Relaxed structures from a DFT study of an O vacancy near the interface of orthorhombic Hf0.5Zr0.5O2(100) on amorphous SiO2

They can include metastable forms and reference structures, such as a clean host or a free molecule. Learned potentials proposed many of the starting structures, and made any amorphous part.

A periodic cell (Hf25O173Si37Zr25, charge -2), relaxed in r2SCAN:
260
Lattice="11.3069 0 0 0.0483 11.343 0 0 0 25.8547" pbc="T T T"
O 9.68 7.974 0.004
O 11.182 10.246 0.013
O 6.719 1.048 0.157
O 2.876 5.99 0.158
O 4.94 7.626 0.226
O 7.258 8.829 0.245
O 9.299 1.865 0.274
O 0.349 6.773 0.306
O 4.87 4.106 0.391
O 2.435 10.908 0.374
Zr 2.404 1.828 0.971
Zr 9.105 4.11 0.958
Hf 1.091 4.971 0.986
Hf 3.549 9.302 1.102
Zr 11.287 8.594 1.198
Zr 4.635 5.821 1.318
Zr 6.821 10.679 1.293
Hf 10.453 0.6 1.443
Hf 5.89 2.768 1.366
Hf 8.219 7.382 1.403
O 8.785 10.733 1.734
O 4.237 1.58 1.773
O 10.911 3.658 1.816
O 6.595 6.172 1.839
O 1.856 8.425 1.871
O 7.674 3.299 2.419
O 2.013 3.39 2.438
O 5.299 10.066 2.409
O 0.929 1.072 2.451
O 8.892 5.592 2.566
O 9.899 7.913 2.557
O 6.464 1.001 2.742
O 3.169 5.568 2.654
O 4.152 7.895 2.657
O 11.026 10.223 2.666
O 0.681 6.105 2.914
O 7.466 8.669 2.946
O 5.266 4.031 2.983
O 2.996 10.701 3.016
O 9.768 1.595 3.1
Zr 0.248 2.828 3.641
Zr 2.417 7.328 3.649
Zr 4.591 0.492 3.654
Zr 7.057 5.098 3.659
Zr 9.257 9.691 3.734
Hf 7.929 1.787 4.043
Hf 3.409 4.068 4.033
Hf 10.302 6.287 4.027
Hf 5.644 8.582 3.987
Hf 1.238 10.87 3.992
O 3.481 1.975 4.449
O 5.817 6.518 4.442
O 10.319 4.214 4.492
O 1.222 8.792 4.487
O 8.06 11.075 4.544
O 0.49 1.266 5.031
O 7.272 3.536 5.044
O 9.557 8.078 5.048
O 5.041 10.321 5.042
O 2.736 5.804 5.116
O 1.668 3.541 5.232
O 8.471 5.798 5.194
O 3.926 8.063 5.238
O 10.669 10.382 5.232
O 6.152 1.278 5.33
O 9.143 1.981 5.748
O 4.654 4.231 5.705
O 0.164 6.497 5.707
O 6.946 8.794 5.68
O 2.453 11.081 5.706
Zr 2.301 1.795 6.326
Zr 9.104 4.053 6.31
Zr 4.56 6.338 6.302
Zr 11.329 8.649 6.316
Zr 6.839 10.883 6.357
Hf 8.122 7.388 6.583
Hf 3.584 9.655 6.619
Hf 10.344 0.585 6.659
Hf 5.83 2.865 6.68
Hf 1.351 5.128 6.673
O 6.425 6.141 7.049
O 10.945 3.974 7.146
O 1.919 8.465 7.086
O 4.126 1.72 7.213
O 8.662 10.789 7.244
O 0.795 1.16 7.605
O 7.6 3.457 7.696
O 3.143 5.639 7.686
O 9.85 7.958 7.652
O 5.308 10.209 7.657
O 11.116 10.213 7.73
O 8.799 5.667 7.824
O 4.284 7.959 7.844
O 6.54 1.18 7.941
O 1.982 3.392 7.946
O 0.744 6.243 8.342
O 7.414 8.326 8.301
O 9.729 1.819 8.373
O 5.236 3.953 8.431
O 3.009 10.771 8.374
Zr 6.941 5.266 8.906
Zr 2.509 7.415 8.878
Zr 4.8 0.544 9.029
Zr 0.137 2.884 8.976
Zr 8.779 9.712 9.088
Hf 1.146 10.82 9.134
Hf 10.205 6.466 9.175
Hf 7.91 2.015 9.325
Hf 5.674 8.801 9.301
Hf 3.423 3.989 9.36
O 1.205 8.758 9.616
O 5.701 6.633 9.68
O 10.292 4.375 9.832
O 3.52 1.947 9.989
O 8.42 0.202 10.133
O 0.586 1.224 10.109
O 2.739 5.796 10.251
O 9.645 8.149 10.256
O 7.343 3.72 10.416
O 8.403 6.013 10.382
O 10.679 10.388 10.363
O 3.866 8.167 10.502
O 4.863 10.419 10.535
O 6.146 1.489 10.577
O 1.591 3.545 10.645
O 7.244 9.052 10.838
O 0.041 6.569 11.006
O 4.684 4.301 11.056
O 2.161 10.839 11.134
Zr 4.482 6.41 11.422
Zr 0.187 8.728 11.435
Zr 2.168 1.53 11.503
Zr 9.086 4.313 11.497
Hf 9.971 0.467 11.641
Zr 6.776 11.033 11.605
Hf 1.255 5.289 11.841
Hf 8.314 7.58 11.83
Hf 5.933 3.075 12.119
O 6.431 6.443 12.13
Hf 3.453 9.584 12.203
O 1.887 8.299 12.275
O 10.881 4.031 12.529
O 0.279 1.516 12.621
O 8.469 11.247 12.647
O 3.03 5.839 12.83
O 3.493 0.984 12.948
O 9.951 8.217 12.902
O 10.982 10.403 12.945
O 8.812 5.855 13.02
O 6.084 1.319 13.12
O 4.646 7.797 13.132
O 5.242 10.404 13.143
O 1.907 3.318 13.285
O 7.444 3.872 13.264
Si 0.296 2.901 13.41
Si 6.141 7.326 13.524
O 7.323 8.378 13.475
O 4.554 3.462 13.597
Si 4.819 0.514 13.775
O 0.815 5.91 13.772
Si 10.377 9.341 14.009
Si 7.817 5.22 14.149
O 2.779 9.935 14.127
Si 2.297 6.18 14.304
Si 3.173 3.565 14.38
O 6.515 6.131 14.609
O 0.354 8.811 14.827
O 11.067 2.73 14.885
Si 1.947 9.004 15.115
O 9.242 9.629 15.141
O 2.901 4.943 15.178
O 2.576 7.502 15.167
O 4.786 0.723 15.409
O 2.87 2.407 15.488
O 8.678 5.022 15.511
O 0.388 0.318 15.973
Si 11.088 1.789 16.188
Si 4.118 1.874 16.353
O 9.565 7.372 16.469
O 9.534 1.594 16.604
O 5.074 3.196 16.55
Si 9.273 8.966 16.626
Si 9.427 5.787 16.73
O 1.871 9.601 16.66
O 10.816 5.011 17.054
Si 0.616 10.506 17.121
O 0.564 2.632 17.33
O 7.519 3.102 17.334
O 7.85 9.165 17.447
O 10.519 9.694 17.394
Si 6.057 3.607 17.76
O 3.69 1.435 17.868
Si 8.716 2.183 17.859
Si 11.102 3.815 18.122
O 8.665 5.593 18.134
O 6.119 5.183 18.169
O 0.929 11.323 18.495
O 8.08 0.954 18.682
O 9.752 3.101 18.718
Si 7.117 8.928 18.901
Si 7.365 5.827 19.024
O 5.582 2.767 19.06
O 5.497 9.06 19.179
Si 4.268 1.865 19.335
O 0.686 4.338 19.338
O 7.351 7.398 19.327
O 1.307 6.906 19.692
O 7.811 9.976 19.922
Si 8.472 0.08 19.977
Si 0.349 10.955 19.956
O 10.098 11.263 20.048
O 4.716 0.536 20.116
O 0.572 9.377 20.081
O 3.314 2.667 20.394
O 7.489 5.07 20.44
Si 1.181 5.441 20.376
O 3.107 8.736 20.413
Si 1.571 8.24 20.58
Si 4.718 8.796 20.603
O 2.647 5.098 20.932
O 1.001 0.444 21.134
O 5.094 4.367 21.221
O 8.025 0.899 21.271
Si 3.583 3.905 21.446
O 5.212 7.444 21.35
Si 4.699 0.169 21.699
Si 6.598 4.623 21.71
O 0.192 5.531 21.658
O 5.097 9.946 21.684
O 1.087 7.941 22.101
O 7.242 3.262 22.269
O 3.272 0.411 22.354
Si 7.256 1.665 22.434
O 5.757 1.072 22.518
Si 1.702 0.655 22.564
O 6.517 5.778 22.843
Si 0.466 6.62 22.84
Si 5.469 7.02 22.903
O 3.385 3.662 23.038
O 1.405 2.139 23.138
O 4.091 6.66 23.642
O 10.41 6.766 23.683
O 1.236 10.922 23.668
O 8.085 1.383 23.792
O 1.632 6.196 23.85
O 6.159 8.227 23.75
Si 2.509 2.845 24.148
Si 2.835 6.936 24.677
O 3.301 1.711 24.958
O 2.668 8.468 25.151
Si 7.915 1.89 25.297
Si 10.194 6.431 25.279
Si 5.866 8.667 25.268
Si 1.132 11.088 25.264
O 1.87 3.577 25.494
O 10.688 4.789 25.529
O 7.427 3.395 25.633
O 5.194 10.092 25.643
O 0.58 1.213 25.774
O 8.638 5.886 25.803

A periodic cell (Hf25O173Si37Zr25, charge +2), relaxed in HSE06:
260
Lattice="11.3069 0 0 0.0483 11.343 0 0 0 25.8547" pbc="T T T"
O 9.687 7.94 0.03
O 11.211 10.219 0.077
O 6.754 1.012 0.209
O 2.873 5.963 0.179
O 4.958 7.615 0.243
O 9.318 1.829 0.301
O 0.335 6.729 0.341
O 7.269 8.803 0.272
O 4.9 4.075 0.444
O 2.46 10.884 0.397
Hf 1.091 4.916 0.941
Zr 2.433 1.786 0.953
Zr 9.124 4.066 0.952
Hf 3.559 9.243 1.051
Zr 11.296 8.546 1.206
Zr 4.652 5.803 1.284
Zr 6.842 10.637 1.301
Hf 5.93 2.725 1.385
Hf 8.231 7.349 1.405
Hf 10.473 0.553 1.453
O 4.256 1.558 1.814
O 8.802 10.696 1.786
O 10.918 3.658 1.863
O 6.591 6.155 1.891
O 1.857 8.419 1.913
O 5.329 10.054 2.439
O 0.939 1.041 2.492
O 7.707 3.275 2.457
O 2.034 3.359 2.458
O 8.898 5.558 2.595
O 9.911 7.879 2.571
O 3.246 5.545 2.678
O 4.163 7.882 2.665
O 11.034 10.181 2.731
O 6.499 0.97 2.787
O 5.318 3.967 3.044
O 0.727 6.098 2.954
O 7.496 8.653 2.978
O 9.808 1.576 3.139
O 3.019 10.701 3.082
Zr 4.598 0.462 3.624
Zr 0.275 2.791 3.617
Zr 7.07 5.06 3.644
Zr 2.428 7.283 3.605
Zr 9.271 9.642 3.728
Hf 7.973 1.759 4.04
Hf 3.446 4.023 4.009
Hf 10.318 6.248 4.005
Hf 5.651 8.553 3.961
Hf 1.26 10.833 4.01
O 3.522 1.938 4.505
O 10.361 4.19 4.546
O 5.851 6.495 4.489
O 1.267 8.746 4.536
O 8.146 11.056 4.593
O 0.526 1.235 5.079
O 7.33 3.507 5.088
O 2.779 5.766 5.126
O 9.596 8.04 5.056
O 5.086 10.304 5.064
O 1.693 3.503 5.233
O 8.486 5.774 5.212
O 3.961 8.04 5.268
O 6.23 1.241 5.383
O 10.732 10.323 5.355
O 4.712 4.21 5.728
O 0.197 6.483 5.728
O 6.992 8.789 5.677
O 9.198 1.967 5.814
O 2.483 11.047 5.759
Zr 4.609 6.293 6.247
Zr 2.313 1.754 6.281
Zr 9.133 4.032 6.277
Zr 0.095 8.565 6.281
Zr 6.887 10.834 6.296
Hf 1.398 5.09 6.628
Hf 8.148 7.379 6.557
Hf 3.667 9.637 6.603
Hf 10.375 0.568 6.674
Hf 5.889 2.836 6.659
O 6.449 6.197 7.116
O 4.164 1.693 7.206
O 10.966 3.949 7.199
O 1.939 8.535 7.157
O 8.669 10.81 7.301
O 9.899 7.922 7.638
O 0.843 1.09 7.666
O 3.178 5.619 7.688
O 5.424 10.196 7.698
O 7.655 3.391 7.754
O 8.796 5.639 7.814
O 4.307 7.937 7.847
O 2.02 3.361 7.912
O 6.549 1.116 8.04
O 11.013 10.186 7.973
O 0.797 6.241 8.331
O 7.547 8.514 8.303
O 5.287 3.933 8.426
O 3.09 10.762 8.414
O 9.785 1.717 8.524
Zr 2.543 7.393 8.846
Zr 4.732 0.617 8.927
Zr 0.209 2.866 8.923
Zr 6.971 5.191 8.889
Zr 9.2 9.668 8.96
Hf 10.239 6.338 9.111
Hf 5.722 8.652 9.236
Hf 1.246 10.777 9.219
Hf 3.464 4.032 9.291
Hf 7.925 1.953 9.377
O 5.741 6.589 9.68
O 1.3 8.735 9.702
O 10.315 4.297 9.829
O 3.549 1.963 9.915
O 0.578 1.188 10.205
O 2.771 5.8 10.24
O 9.688 8.065 10.177
O 8.453 11.317 10.249
O 5.205 10.428 10.337
O 7.304 3.702 10.45
O 8.438 5.952 10.379
O 3.956 8.172 10.516
O 6.183 1.411 10.63
O 1.65 3.491 10.58
O 10.855 10.272 10.609
O 7.216 9.071 10.775
O 0.049 6.465 10.975
O 4.667 4.284 11.067
O 2.425 10.943 11.137
O 9.099 2.238 11.244
Zr 4.487 6.387 11.444
Hf 10.221 0.628 11.513
Zr 2.317 1.601 11.515
Zr 9.061 4.316 11.528
Zr 0.21 8.451 11.452
Zr 6.705 10.97 11.565
Hf 8.274 7.592 11.739
Hf 1.301 5.179 11.802
O 6.426 6.504 12.125
Hf 5.914 3.088 12.188
O 1.918 8.308 12.293
Hf 3.481 9.524 12.257
O 10.918 3.911 12.462
O 0.459 1.441 12.704
O 9.829 8.524 12.739
O 3.822 1.331 12.825
O 2.987 5.903 12.799
O 8.862 5.937 12.982
O 5.226 10.511 13.065
O 9.564 11.033 13.104
O 6.369 1.273 13.161
O 7.468 3.98 13.219
O 4.643 7.832 13.157
O 1.972 3.385 13.256
O 7.28 8.524 13.333
Si 0.378 2.884 13.438
Si 6.163 7.412 13.514
O 0.727 5.902 13.633
O 4.648 3.662 13.676
Si 4.972 0.641 13.773
Si 9.953 9.675 13.917
O 2.777 10.084 14.045
Si 7.878 5.309 14.152
Si 2.159 6.274 14.234
O 0.234 9.494 14.221
Si 3.224 3.712 14.415
O 6.611 6.269 14.595
O 11.096 2.788 14.877
Si 1.72 9.236 14.909
O 2.2 7.682 14.97
O 2.825 5.099 15.145
O 9.022 9.54 15.204
O 4.824 0.835 15.373
O 2.914 2.513 15.456
O 8.72 5.074 15.495
O 0.24 0.398 15.989
Si 11.004 1.884 16.214
Si 4.13 1.96 16.369
O 9.609 7.38 16.494
O 1.59 9.633 16.475
O 9.44 1.764 16.562
O 5.052 3.288 16.58
Si 9.162 8.924 16.701
Si 9.413 5.806 16.785
O 10.784 5.027 17.124
Si 0.453 10.576 17.119
O 0.52 2.667 17.351
O 7.469 3.185 17.396
O 10.373 9.761 17.38
O 7.749 9.057 17.502
O 3.681 1.457 17.841
Si 6.009 3.675 17.83
Si 8.662 2.25 17.891
O 8.582 5.652 18.135
Si 11.071 3.828 18.19
O 6.057 5.24 18.256
O 0.866 11.303 18.498
O 8.079 0.97 18.661
O 9.716 3.127 18.763
Si 7.051 8.902 18.986
O 5.532 2.776 19.075
Si 7.328 5.849 19.104
O 5.432 9.01 19.211
Si 4.228 1.864 19.341
O 0.685 4.304 19.389
O 7.339 7.403 19.482
O 1.264 6.875 19.711
O 7.735 10.022 19.922
Si 8.438 0.101 19.974
Si 0.298 10.916 19.971
O 4.665 0.531 20.112
O 0.511 9.337 20.055
O 10.057 11.24 20.056
O 3.272 2.667 20.389
Si 1.176 5.42 20.412
O 3.041 8.72 20.428
O 7.48 5.02 20.473
Si 1.511 8.217 20.583
Si 4.643 8.769 20.629
O 2.648 5.101 20.957
O 0.973 0.372 21.156
O 8.02 0.947 21.257
O 5.086 4.321 21.269
Si 3.564 3.889 21.449
O 5.135 7.425 21.386
Si 4.671 0.156 21.694
Si 6.588 4.593 21.749
O 0.189 5.495 21.695
O 5.032 9.929 21.691
O 1.03 7.932 22.11
O 3.256 0.425 22.371
Si 7.241 1.649 22.445
O 7.223 3.25 22.353
O 5.753 1.033 22.509
Si 1.68 0.604 22.572
Si 0.439 6.607 22.847
O 6.502 5.77 22.859
Si 5.453 7.002 22.913
O 3.336 3.626 23.038
O 1.364 2.07 23.184
O 4.098 6.639 23.7
O 10.39 6.731 23.709
O 1.248 10.868 23.699
O 8.067 1.334 23.81
O 6.158 8.21 23.758
O 1.604 6.206 23.878
Si 2.486 2.796 24.136
Si 2.825 6.904 24.683
O 3.3 1.695 24.984
O 2.665 8.43 25.198
Si 7.936 1.845 25.305
Si 10.19 6.397 25.289
Si 5.89 8.646 25.266
Si 1.153 11.053 25.281
O 1.864 3.528 25.504
O 10.683 4.748 25.545
O 7.45 3.345 25.68
O 5.221 10.064 25.678
O 0.601 1.171 25.82
O 8.648 5.848 25.847

A periodic cell (Hf25O173Si37Zr25, charge +1, net moment 1 μB), relaxed in HSE06:
260
Lattice="11.3069 0 0 0.0483 11.343 0 0 0 25.8547" pbc="T T T"
O 9.679 7.955 0.024
O 11.205 10.229 0.06
O 6.738 1.028 0.182
O 2.865 5.977 0.191
O 9.307 1.845 0.295
O 0.327 6.742 0.341
O 4.946 7.624 0.254
O 7.258 8.816 0.272
O 4.893 4.101 0.425
O 2.449 10.901 0.401
Zr 9.11 4.084 0.95
Hf 1.08 4.93 0.947
Zr 2.415 1.804 0.959
Hf 3.551 9.27 1.081
Zr 11.289 8.563 1.203
Zr 4.642 5.812 1.303
Zr 6.832 10.661 1.292
Hf 10.462 0.566 1.445
Hf 5.914 2.745 1.369
Hf 8.223 7.365 1.407
O 4.24 1.581 1.803
O 8.792 10.707 1.758
O 10.9 3.67 1.854
O 6.584 6.17 1.886
O 1.847 8.428 1.912
O 7.69 3.293 2.44
O 2.011 3.381 2.447
O 5.325 10.068 2.433
O 0.928 1.058 2.48
O 8.885 5.574 2.592
O 9.905 7.894 2.565
O 6.481 0.999 2.747
O 3.227 5.558 2.687
O 4.149 7.894 2.673
O 11.026 10.197 2.707
O 5.297 3.995 3.024
O 0.709 6.104 2.953
O 7.487 8.653 2.975
O 9.793 1.589 3.126
O 3.016 10.707 3.058
Zr 4.596 0.489 3.624
Zr 0.255 2.811 3.618
Zr 7.055 5.078 3.646
Zr 2.415 7.291 3.619
Zr 9.261 9.657 3.723
Hf 7.951 1.774 4.022
Hf 3.423 4.04 4.023
Hf 10.302 6.26 4.013
Hf 5.643 8.565 3.966
Hf 1.255 10.846 3.995
O 3.483 1.952 4.477
O 10.34 4.197 4.54
O 5.841 6.506 4.491
O 1.253 8.756 4.523
O 8.092 11.068 4.522
O 9.572 8.057 5.047
O 5.058 10.315 5.047
O 0.503 1.249 5.059
O 7.307 3.52 5.071
O 2.748 5.783 5.138
O 1.669 3.52 5.239
O 8.472 5.782 5.216
O 6.178 1.264 5.315
O 3.95 8.046 5.27
O 10.73 10.34 5.299
O 4.683 4.236 5.715
O 0.17 6.49 5.731
O 6.955 8.792 5.678
O 2.458 11.058 5.743
O 9.164 1.972 5.809
Zr 2.282 1.772 6.291
Zr 9.105 4.042 6.293
Zr 4.586 6.308 6.268
Zr 0.077 8.584 6.273
Zr 6.852 10.862 6.273
Hf 10.369 0.571 6.628
Hf 5.872 2.854 6.641
Hf 8.108 7.381 6.561
Hf 3.644 9.644 6.605
Hf 1.361 5.099 6.657
O 6.432 6.167 7.121
O 1.926 8.518 7.137
O 8.693 10.769 7.116
O 4.118 1.735 7.171
O 10.919 3.939 7.213
O 9.876 7.924 7.611
O 0.807 1.12 7.66
O 7.636 3.394 7.741
O 3.153 5.638 7.696
O 5.396 10.216 7.674
O 8.774 5.65 7.835
O 6.487 1.158 7.909
O 1.971 3.394 7.935
O 4.291 7.957 7.866
O 11.024 10.194 7.897
O 0.768 6.268 8.346
O 7.515 8.475 8.309
O 5.275 3.939 8.421
O 3.037 10.783 8.379
O 9.747 1.643 8.589
Zr 4.702 0.632 8.908
Zr 6.965 5.172 8.907
Zr 2.523 7.419 8.858
Zr 9.164 9.686 8.866
Zr 0.153 2.876 8.992
Hf 10.203 6.395 9.128
Hf 1.208 10.829 9.19
Hf 7.859 1.806 9.334
Hf 3.439 4.039 9.294
Hf 5.724 8.705 9.274
O 7.873 11.033 9.633
O 5.749 6.605 9.681
O 1.237 8.786 9.668
O 10.329 4.371 9.839
O 3.462 1.974 9.858
O 0.599 1.21 10.215
O 2.771 5.817 10.243
O 9.639 8.12 10.179
O 5.121 10.464 10.303
O 8.417 5.981 10.4
O 5.974 1.491 10.512
O 7.476 3.594 10.486
O 3.926 8.179 10.519
O 1.637 3.539 10.617
O 10.68 10.391 10.557
O 7.049 9.008 10.944
O 4.729 4.295 11.026
O 11.327 6.526 11.011
O 2.36 10.927 11.127
O 8.372 1.189 11.403
Zr 4.526 6.396 11.424
Zr 0.173 8.535 11.411
Zr 2.313 1.606 11.504
Zr 9.124 4.39 11.542
Zr 6.734 11.096 11.477
Hf 10.268 0.717 11.623
Hf 1.312 5.246 11.819
Hf 8.255 7.625 11.801
Hf 6.002 3.095 12.129
O 6.444 6.427 12.159
Hf 3.488 9.54 12.223
O 1.869 8.353 12.274
O 10.942 3.97 12.518
O 0.535 1.532 12.733
O 3.02 5.93 12.786
O 9.845 8.604 12.754
O 3.702 1.24 12.881
O 8.887 5.956 13.024
O 5.249 10.5 13.016
O 6.278 1.302 13.108
O 4.674 7.806 13.148
O 7.574 3.935 13.216
O 2.024 3.456 13.273
O 9.924 11.084 13.282
Si 0.446 2.96 13.478
O 7.33 8.382 13.486
O 4.698 3.618 13.618
Si 6.163 7.319 13.558
Si 4.929 0.603 13.747
O 0.801 5.908 13.702
Si 10.08 9.66 14.007
O 2.818 10.048 14.055
Si 7.909 5.271 14.167
Si 2.255 6.268 14.256
Si 3.302 3.709 14.393
O 0.294 9.311 14.415
O 6.577 6.135 14.62
O 11.168 2.808 14.918
O 2.353 7.652 15.031
Si 1.827 9.188 14.978
O 2.965 5.102 15.141
O 9.066 9.541 15.239
O 4.842 0.799 15.361
O 2.967 2.524 15.447
O 8.756 5.061 15.517
O 0.332 0.382 15.999
Si 11.079 1.862 16.223
Si 4.173 1.938 16.348
O 9.65 7.364 16.533
O 1.732 9.64 16.541
O 9.512 1.726 16.57
O 5.12 3.25 16.566
Si 9.228 8.917 16.723
Si 9.454 5.787 16.802
O 10.823 5 17.142
Si 0.545 10.559 17.131
O 0.574 2.643 17.38
O 7.526 3.152 17.398
O 10.468 9.731 17.386
O 7.823 9.067 17.543
O 3.713 1.455 17.829
Si 6.064 3.644 17.82
Si 8.717 2.211 17.887
Si 11.109 3.801 18.204
O 8.633 5.626 18.163
O 6.109 5.208 18.253
O 0.908 11.309 18.515
O 8.121 0.93 18.65
O 9.757 3.087 18.775
Si 7.094 8.894 19.004
O 5.573 2.755 19.072
Si 7.367 5.83 19.11
O 5.471 9.002 19.218
Si 4.255 1.861 19.328
O 0.703 4.288 19.414
O 7.366 7.386 19.483
O 1.277 6.866 19.716
Si 8.467 0.088 19.983
O 7.757 10.01 19.964
Si 0.329 10.914 19.976
O 4.671 0.523 20.105
O 0.544 9.335 20.058
O 10.083 11.22 20.073
O 3.303 2.673 20.375
Si 1.19 5.414 20.425
O 3.067 8.702 20.419
O 7.506 5.021 20.493
Si 1.535 8.208 20.584
Si 4.668 8.762 20.629
O 2.664 5.101 20.966
O 0.994 0.377 21.16
O 8.047 0.968 21.245
O 5.104 4.326 21.261
Si 3.585 3.887 21.447
O 5.156 7.421 21.394
Si 4.683 0.155 21.688
O 0.203 5.497 21.707
O 5.041 9.927 21.691
Si 6.6 4.598 21.76
O 1.051 7.931 22.11
O 3.274 0.434 22.374
Si 7.26 1.651 22.44
O 7.231 3.252 22.363
O 5.775 1.029 22.493
Si 1.698 0.615 22.576
O 6.504 5.769 22.875
Si 0.45 6.614 22.856
Si 5.455 7.003 22.928
O 3.357 3.622 23.035
O 1.377 2.085 23.175
O 4.094 6.647 23.705
O 10.395 6.748 23.706
O 1.26 10.88 23.697
O 8.081 1.335 23.804
O 6.153 8.214 23.77
O 1.61 6.216 23.89
Si 2.494 2.809 24.139
Si 2.827 6.922 24.701
O 3.297 1.705 24.987
O 2.664 8.448 25.204
Si 7.93 1.859 25.297
Si 10.184 6.413 25.289
Si 5.875 8.655 25.277
Si 1.149 11.065 25.28
O 1.861 3.545 25.498
O 10.674 4.763 25.539
O 7.444 3.361 25.659
O 5.207 10.076 25.676
O 0.591 1.185 25.807
O 8.64 5.864 25.841
